Relaxed structures: amorphous Al80Mg20 oxynitride with 9% N

A learned potential made each cell by melting and quenching, and DFT then relaxed it at 0 K.

A cell of the glass, with its volume free (Al33Mg8N5O50), relaxed in r2SCAN+rVV10:
96
Lattice="10.1935 0 0 0 10.1935 0 0 0 10.1935" pbc="T T T"
Al 6.42 5.372 0.001
O 4.137 9.108 0.327
O 6.29 1.27 0.483
O 2.234 3.191 0.512
Mg 2.701 0.322 0.574
O 2.769 6.014 0.69
Al 9.397 1.029 0.876
O 9.407 7.274 0.855
Al 5.156 7.841 0.934
O 6.775 8.461 0.947
Al 5.5 2.631 1.284
O 0.914 0.489 1.393
O 0.196 4.57 1.387
O 7.178 5.713 1.502
O 3.857 1.631 1.824
Mg 0.823 6.509 1.762
Al 8.265 8.173 1.898
O 8.854 2.26 2.162
Al 2.683 3.003 2.17
N 8.62 9.969 2.227
Al 3.54 5.904 2.304
O 4.007 4.184 2.535
O 4.573 7.289 2.456
Al 9.843 3.591 2.723
Al 0.208 9.774 2.778
O 6.197 2.634 2.882
Al 7.472 1.21 3.004
O 0.714 8.138 3.046
Al 7.467 5.648 3.189
Al 4.44 0.867 3.35
O 2.131 5.934 3.416
O 5.91 10.146 3.366
N 1.46 3.074 3.612
O 7.815 7.479 3.556
O 8.924 4.716 3.747
O 2.92 0.065 3.947
Mg 5.489 8.219 3.879
O 6.009 5.379 4.03
Al 5.188 3.821 4.073
O 0.306 0.524 4.32
Al 1.812 1.45 4.513
O 4.234 2.178 4.508
Mg 1.883 7.605 4.503
Al 2.093 4.586 4.582
O 7.87 1.62 4.711
O 3.812 7.948 5.096
O 3.683 4.601 5.283
Al 7.975 7.954 5.344
Al 9.177 0.666 5.462
Mg 9.374 4.985 5.6
O 5.92 3.421 5.742
O 6.254 8.121 5.729
Al 3.102 9.626 5.696
O 1.078 5.114 5.962
Al 5.022 1.863 6.118
O 2.259 1.144 6.184
Al 7.594 2.654 6.203
O 8.419 6.532 6.174
O 1.694 8.634 6.25
O 4.605 0.129 6.348
N 8.475 9.437 6.307
Al 4.85 7.324 6.407
O 9.27 1.91 6.71
Al 4.522 4.442 6.797
Mg 6.485 9.835 6.752
O 8.158 4.144 6.888
O 5.616 5.808 7.032
O 6.561 1.578 7.167
Al 7.382 5.646 7.27
O 4.204 2.796 7.475
Al 2.685 1.873 7.73
Al 1.456 4.783 7.673
O 4.126 7.951 7.864
Al 1.152 8.649 7.914
O 0.455 0.12 8.141
O 3.152 5.318 8.123
Al 9.03 9.488 8.076
Al 0.018 1.872 8.173
N 1.401 3.05 8.17
O 9.725 7.891 8.296
O 6.071 9.641 8.665
Al 4.33 9.449 8.774
O 3.295 0.685 8.867
Mg 5.839 2.142 8.884
O 0.348 5.302 9
O 7.696 5.943 8.992
Al 3.339 6.871 9.228
O 2.031 8.018 9.223
Al 9.344 6.586 9.434
O 8.527 0.013 9.62
O 9.711 2.331 9.82
Mg 3.581 4.344 9.906
O 5.056 6.555 9.927
Al 0.644 3.743 10.048
N 5.505 3.776 10.046
Al 6.895 9.929 10.185

A cell of the glass, with its volume free (Al35Mg9N5O54), relaxed in r2SCAN+rVV10:
103
Lattice="10.5674 0 0 0 10.5674 0 0 0 10.5674" pbc="T T T"
Al 0.15 8.795 0.041
Al 3.104 9.304 0.059
O 6.397 7.797 0.249
O 2.968 3.651 0.391
Al 10.319 5.701 0.535
O 8.643 6.289 0.65
Al 4.906 6.901 0.653
O 4.411 10.367 0.675
O 5.592 5.262 0.753
O 9.106 8.911 0.836
Al 5.9 9.415 0.769
Al 1.814 2.447 0.884
O 1.569 9.345 0.965
O 7.902 1.2 1.113
Mg 9.68 2.342 1.143
O 5.187 2.34 1.843
Al 6.962 2.531 1.837
O 4.611 8.165 1.846
O 2.535 1.208 1.946
Mg 4.202 4.072 1.879
Mg 7.431 5.415 1.863
Al 8.538 10.262 1.984
O 10.103 0.517 2.052
Al 4.272 0.888 2.116
O 0.536 5.749 2.092
O 0.765 2.933 2.194
O 6.779 9.809 2.195
N 8.404 3.684 2.343
Al 1.014 10.278 2.451
O 3.778 5.833 2.96
Mg 10.305 4.296 3.153
O 0.434 8.759 3.202
Mg 1.296 7 3.363
Al 4.241 7.53 3.387
Al 1.755 2.298 3.585
O 3.22 3.325 3.654
N 4.638 0.124 3.78
O 6.672 5.227 3.798
O 6.766 2.254 3.877
Al 6.316 9.582 3.9
O 8.368 9.602 3.913
O 1.603 0.477 4.017
Al 7.639 3.747 3.991
O 5.838 7.87 4.242
O 9.511 6.759 4.26
Al 9.695 8.484 4.275
Al 3.361 4.864 4.429
N 2.912 8.183 4.421
Al 3.098 10.037 4.61
O 0.722 3.119 4.793
Al 5.589 1.376 4.862
Al 6.118 6.312 5.033
O 8.868 4.179 5.203
O 1.949 5.626 5.258
O 6.627 10.537 5.441
O 4.467 5.871 5.518
O 9.378 1.286 5.551
Al 9.046 5.907 5.681
Al 8.411 10.427 5.684
Mg 0.722 0.231 5.841
Al 2.977 7.005 5.834
Al 9.952 2.866 5.876
O 9.906 9.211 5.897
O 4.929 2.382 6.077
O 2.679 10.516 6.214
O 7.391 6.347 6.267
Mg 0.974 5.025 7.015
O 10.089 6.352 6.988
O 10.21 3.603 7.441
O 8.178 10.251 7.515
O 0.457 0.949 7.608
N 2.91 7.458 7.556
Mg 3.351 9.464 7.554
Mg 9.776 8.19 7.654
Al 4.744 2.315 7.765
O 5.278 8.948 7.888
Al 7.432 6.223 8.042
Al 6.528 10.126 8.214
O 2.999 2.242 8.326
Al 9.574 0.421 8.424
O 5.983 1.261 8.451
Al 4.579 7.412 8.459
O 7.771 4.612 8.686
O 2.084 5.068 8.662
O 5.795 6.177 8.683
O 8.24 7.593 8.734
Al 1.752 1.06 8.781
O 4.821 3.808 8.755
Al 9.256 3.588 8.923
Al 2.151 6.774 9.139
O 10.279 9.507 9.086
O 8.765 1.827 9.166
Al 3.11 3.787 9.23
O 2.628 10.151 9.167
Al 6.167 4.486 9.679
Al 7.161 1.438 9.959
O 6.893 10.162 9.975
O 0.596 7.081 10.077
N 3.6 7.507 10.086
O 0.94 1.68 10.198
O 10.102 4.113 10.358
Al 8.097 7.763 10.472
O 6.783 3.063 10.559

A cell of the glass, with its volume free (Al33Mg8N5O50), relaxed in r2SCAN+rVV10:
96
Lattice="10.2849 0 0 0 10.2849 0 0 0 10.2849" pbc="T T T"
Al 1.614 8.004 0.225
O 9.378 3.691 0.329
Mg 8.715 8.149 0.332
Mg 4.938 1.778 0.395
O 1.936 4.488 0.408
N 4.903 5.377 0.362
O 8.175 6.227 0.374
Al 0.75 3.223 0.886
O 2.808 6.995 0.923
O 6.839 2.47 0.988
O 0.808 1.38 1.074
Al 3.51 4.561 1.28
Mg 6.331 6.484 1.339
O 9.013 9.796 1.347
O 6.221 8.484 1.459
O 3.889 2.896 1.673
Mg 9.161 5.142 1.739
O 1.609 8.949 1.725
Al 0.369 10.162 1.963
O 4.974 0.481 2.172
O 0.466 4.148 2.485
Al 2.578 7.552 2.62
Al 7.245 2.695 2.689
O 3.058 5.361 2.876
Al 4.381 1.901 3.035
O 8.829 6.678 3.025
Al 5.397 9.229 3.014
Al 8.374 10.166 2.962
O 8.525 1.599 3.219
O 8.155 4.134 3.169
O 6.12 5.937 3.203
O 4.208 7.725 3.276
O 9.977 9.554 3.559
Al 1.412 5.127 3.674
O 5.851 2.715 3.768
O 7.099 9.359 3.829
Al 4.491 5.92 3.903
N 1.294 7.054 3.944
Al 9.849 7.796 3.913
Al 7.686 5.65 3.969
Mg 9.716 3.056 4.087
O 3.126 1.666 4.179
O 4.717 9.771 4.719
O 1.231 3.828 4.864
N 4.318 4.668 5.238
Al 5.864 3.741 5.316
Mg 2.957 3.188 5.417
O 8.839 7.908 5.411
Al 3.328 0.448 5.46
O 7.058 5.144 5.547
O 9.783 5.41 5.536
O 2.019 9.616 5.526
Al 1.864 7.923 5.559
Al 7.473 9.064 5.578
O 3.437 7.251 5.961
Al 4.633 8.517 5.971
O 9.435 2.773 6.129
O 6.239 7.811 6.079
O 6.441 2.642 6.544
Al 0.304 4.099 6.464
Al 9.487 6.718 6.59
N 7.627 0.15 6.723
O 3.58 1.775 6.695
Al 8.047 1.961 6.814
Mg 3.587 5.547 6.934
Al 6.633 6.262 6.862
O 0.703 7.591 6.915
O 4.31 9.709 7.178
O 2.114 3.935 7.26
Mg 5.566 1.028 7.386
O 8.155 6.528 7.745
O 5.35 5.68 7.864
Al 2.976 2.427 8.242
O 10.181 4.98 8.213
Al 0.693 8.64 8.32
Al 8.431 10.258 8.399
N 10.23 10.214 8.639
O 8.123 1.742 8.672
O 2.726 5.985 8.67
Al 1.558 4.661 8.908
Al 3.788 9.666 8.85
O 4.486 3.047 9
O 7.283 4.228 9.081
Al 8.627 5.428 9.111
O 2.295 8.7 9.066
O 2.8 0.867 9.179
O 1.263 2.765 9.194
Al 5.515 4.483 9.163
O 7.591 9.033 9.332
O 5.32 0.325 9.442
Al 1.045 1.035 9.511
O 4.724 8.173 9.453
Al 3.908 6.656 9.785
O 0.117 7.593 9.752
Al 7.957 2.856 9.982
Al 6.053 9.139 10.116

A cell of the glass, with its volume free (Al33Mg9N5O51), relaxed in r2SCAN+rVV10:
98
Lattice="10.3145 0 0 0 10.3145 0 0 0 10.3145" pbc="T T T"
O 1.422 2.311 0.05
O 0.657 4.933 0.022
O 4.227 6.874 0.082
Mg 5.447 8.393 0.145
Al 8.328 6.505 0.235
Al 0.985 6.696 0.191
O 5.141 0.053 0.703
O 5.76 3.793 0.89
O 6.932 7.272 0.905
O 9.779 7.145 1.054
O 3.024 4.477 1.327
O 8.397 4.874 1.46
Mg 3.252 10.091 1.475
Al 4.151 3.138 1.558
O 1.845 7.238 1.651
Al 1.419 1.932 1.807
O 7.503 2.119 1.781
Mg 3.563 6.345 1.881
Mg 6.454 0.448 2.023
O 0.689 0.355 2.188
N 3.161 1.694 2.239
Al 7 3.895 2.186
O 8.113 9.841 2.185
Mg 9.152 1.215 2.491
O 0.059 2.814 2.469
Al 6.526 7.015 2.578
Al 0.356 7.15 2.63
O 5.021 7.914 2.642
Al 9.606 4.335 2.688
O 6.042 5.386 3.061
O 4.984 3.126 3.304
O 2.95 9.439 3.37
N 0.158 5.626 3.623
Al 8.641 9.005 3.585
Al 1.268 9.854 3.621
O 5.513 0.234 3.846
Al 4.095 1.624 3.772
O 8.128 3.958 3.803
O 7.704 7.507 3.814
O 3.302 5.623 3.862
N 0.066 8.471 3.924
Al 4.52 8.975 3.899
Al 4.769 4.701 4.123
Al 1.709 5.468 4.612
O 8.526 0.205 4.672
Mg 8.587 5.924 4.739
O 1.183 0.421 5.115
Al 6.826 0.481 5.138
O 3.56 1.602 5.378
Al 7.903 3.256 5.43
O 4.535 8.413 5.543
O 6.606 2.115 5.651
O 9.423 2.468 5.77
O 5.016 4.412 5.825
O 1.711 7.022 5.827
Al 0.128 8.027 5.757
O 1.607 4.311 5.888
Al 10.014 0.731 6.036
O 9.451 6.718 6.326
O 7.698 4.727 6.4
Al 3.094 7.92 6.432
O 6.561 9.782 6.514
Al 2.444 0.832 6.593
Mg 4.836 2.424 6.672
Al 0.474 3.24 6.67
O 9.79 9.361 6.794
Al 6.056 5.234 6.925
O 6.724 6.873 7.098
Al 5.621 8.256 7.073
O 2.35 9.325 7.151
N 0.897 1.601 7.376
Mg 1.41 5.685 7.529
O 4.134 7.027 7.514
Al 8.394 6.305 7.684
O 3.73 1.202 7.781
O 10.247 4.438 7.827
Al 6.545 0.182 8.172
O 5.418 4.806 8.519
Al 9.284 9.198 8.544
O 5.526 9.116 8.626
O 2.738 4.888 8.746
N 6.052 1.82 8.806
O 8.087 0.052 8.945
Al 4.081 5.987 8.95
O 8.765 7.584 8.919
Al 1.879 9.135 8.882
O 1.435 7.408 8.952
Al 0.448 1.464 9.142
O 8.22 5.269 9.204
O 0.362 9.978 9.319
Al 9.6 4.189 9.436
Al 4.256 0.92 9.455
Al 5.464 3.363 9.528
O 9.337 2.474 9.56
O 2.955 10.006 9.895
O 3.876 2.684 10.047
Mg 7.713 1.665 10.074
Al 2.269 3.902 10.137

A cell of the glass, with its volume free (Al33Mg8N5O50), relaxed in r2SCAN+rVV10:
96
Lattice="10.2541 0 0 0 10.2541 0 0 0 10.2541" pbc="T T T"
Al 5.015 2.497 0.516
Al 7.945 3.185 0.459
O 8.109 8.898 0.484
Al 0.602 4.021 0.561
N 6.274 3.822 0.772
Al 3.722 8.931 0.928
O 9.181 4.374 0.96
O 5.478 8.371 1.025
N 8.441 1.467 1.229
N 2.016 4.967 1.264
O 2.903 7.516 1.492
O 5.566 0.96 1.613
O 9.994 6.794 1.657
O 3.736 2.575 1.82
O 0.797 2.705 1.849
Al 1.466 6.64 1.849
O 7.24 6.512 2.114
Mg 9.175 8.479 2.122
O 3.07 10.038 2.128
Al 6.236 4.917 2.226
Al 8.838 5.545 2.328
Al 7.112 0.772 2.387
Al 9.929 1.398 2.353
Al 3.218 4.119 2.379
Al 4.104 1.054 2.62
O 4.56 5.199 2.643
Al 6.333 7.999 2.56
O 0.044 9.989 2.586
O 7.479 9.34 3.08
O 7.637 4.372 3.196
Mg 3.719 6.873 3.33
Al 0.718 3.512 3.526
Mg 1.691 9.485 3.457
O 1.654 7.061 3.602
O 10.09 5.049 3.711
O 7.025 1.674 3.876
O 9.665 2.377 3.894
O 5.291 7.766 3.868
O 2.396 3.842 3.988
Al 8.049 3.026 4.244
O 9.251 7.708 4.243
O 4.222 0.961 4.319
Al 0.262 6.564 4.561
Al 8.227 9.03 4.785
O 1.487 0.887 4.918
O 2.746 8.917 5.03
O 5.114 3.662 5.162
O 3.647 6.044 5.249
Mg 5.671 1.672 5.326
Al 3.492 4.29 5.372
Al 3.069 0.359 5.504
Mg 5.436 7.437 5.818
O 8.996 10.229 5.826
O 7.785 3.506 5.895
Al 2.656 7.381 5.851
O 6.992 8.617 5.922
Al 0.245 0.809 6.155
O 1.081 6.479 6.178
Al 6.275 4.313 6.299
O 6.516 5.991 6.677
O 6.478 0.888 6.881
O 0.189 2.445 6.912
O 2.95 3.605 6.93
O 3.824 1.026 6.956
O 3.772 7.883 7.118
Al 7.516 9.675 7.305
Mg 8.981 3.636 7.412
O 1.03 9.973 7.421
O 9.152 5.573 7.556
O 5.71 3.447 7.742
Al 1.521 3.067 7.84
Al 7.781 6.683 7.756
O 8.778 8.218 7.84
Al 0.557 5.942 7.879
Al 4.069 2.52 8.1
Mg 4.761 10.038 8.2
Al 6.832 1.885 8.3
Al 0.074 8.786 8.361
O 6.276 8.914 8.474
O 8.132 0.557 8.624
O 1.221 7.417 8.63
Al 3.089 7.704 8.712
O 2.269 1.881 8.879
Al 1.856 0.21 9.031
O 8.027 3.056 8.965
N 1.117 4.485 8.967
O 5.275 1.517 9.241
Mg 5.623 4.992 9.315
O 3.809 6.214 9.275
O 6.973 6.481 9.33
N 3.24 9.356 9.473
O 3.971 3.634 9.625
Al 2.798 4.923 9.812
O 0.249 9.928 9.776
Al 6.712 8.119 9.957
Al 8.802 0.161 10.167

A cell of the glass, with its volume free (Al33Mg8N5O50), relaxed in r2SCAN+rVV10:
96
Lattice="10.1387 0 0 0 10.1387 0 0 0 10.1387" pbc="T T T"
O 2.911 7.541 -0.001
O 3.774 4.565 0.08
Al 1.659 8.93 0.058
Al 2.559 5.812 0.456
O 5.793 8.132 0.51
Mg 2.386 1.789 0.735
O 8.777 2.143 0.706
Al 9.418 7.753 0.678
O 8.564 9.332 0.669
O 5.904 2.96 0.82
Mg 0.071 3.897 0.854
Al 9.569 0.623 0.962
Al 6.818 9.446 0.957
Mg 4.059 8.526 1.195
O 8.14 4.654 1.411
O 0.986 5.606 1.376
O 2.623 9.875 1.408
Al 4.63 4.086 1.538
Al 7.488 2.95 1.553
O 0.819 8.202 1.601
O 0.959 2.875 2.245
O 3.469 5.646 2.188
O 3.633 2.891 2.441
O 8.907 7.048 2.4
O 10.138 0.328 2.61
O 5.815 4.877 2.631
Al 0.642 6.757 2.811
N 6.868 9.612 2.842
Mg 2.144 4.278 2.933
Al 7.479 5.55 2.887
Al 1.566 9.458 2.901
O 4.142 8.03 3.067
O 7.535 2.437 3.232
Al 4.79 6.311 3.222
O 6.559 7.004 3.434
Al 7.879 8.187 3.377
Al 0.642 1.712 3.455
O 4.882 0.658 3.781
Al 6.634 1.069 3.762
Al 5.281 9.071 3.805
O 2.165 0.862 3.859
Al 3.657 1.917 3.936
O 1.254 5.572 4.052
N 1.207 8.107 4.187
O 8.302 5.076 4.354
O 10.12 2.313 4.938
Mg 8.357 3.149 4.924
Al 2.319 6.724 4.887
O 5.18 2.824 5.041
O 2.709 3.229 4.986
N 4.089 6.003 4.978
O 8.516 8.532 4.978
O 5.752 8.52 5.444
Al 4.143 4.21 5.545
O 7.044 0.863 5.561
Al 0.048 8.084 5.678
Al 1.346 2.641 5.979
Al 8.113 5.582 6.046
Al 7.267 9.254 6.048
Al 5.121 7 6.191
Al 5.635 1.736 6.397
O 7.758 3.925 6.63
O 1.917 6.966 6.618
O 4.485 0.532 6.703
O 6.532 6.093 6.662
N 9.444 6.615 6.798
O 1.813 1.371 7.122
O 0.86 3.951 7.06
O 10.083 9.195 7.052
O 4.483 4.138 7.251
Al 0.807 5.715 7.446
Al 6.269 4.271 7.607
O 4.484 7.37 7.777
O 7.592 9.001 7.758
Al 3.304 0.636 7.93
Al 0.642 0.332 8.028
O 9.452 1.578 8.019
O 6.291 2.327 7.997
Al 9.088 7.936 8.115
Al 2.792 7.422 8.237
O 2.369 9.283 8.407
Mg 7.717 0.859 8.475
Al 0.027 3.116 8.472
Mg 3.046 3.65 8.722
O 2.01 5.759 8.752
Mg 6.056 7.136 8.995
O 9.341 4.482 9.145
O 6.448 5.112 9.131
N 3.7 1.706 9.313
O 0.286 7.953 9.331
Al 5.421 1.904 9.606
O 8.204 7.003 9.648
O 1.307 3.059 9.657
Al 7.997 5.268 9.834
O 0.702 0.347 9.9
O 6.5 0.591 9.985
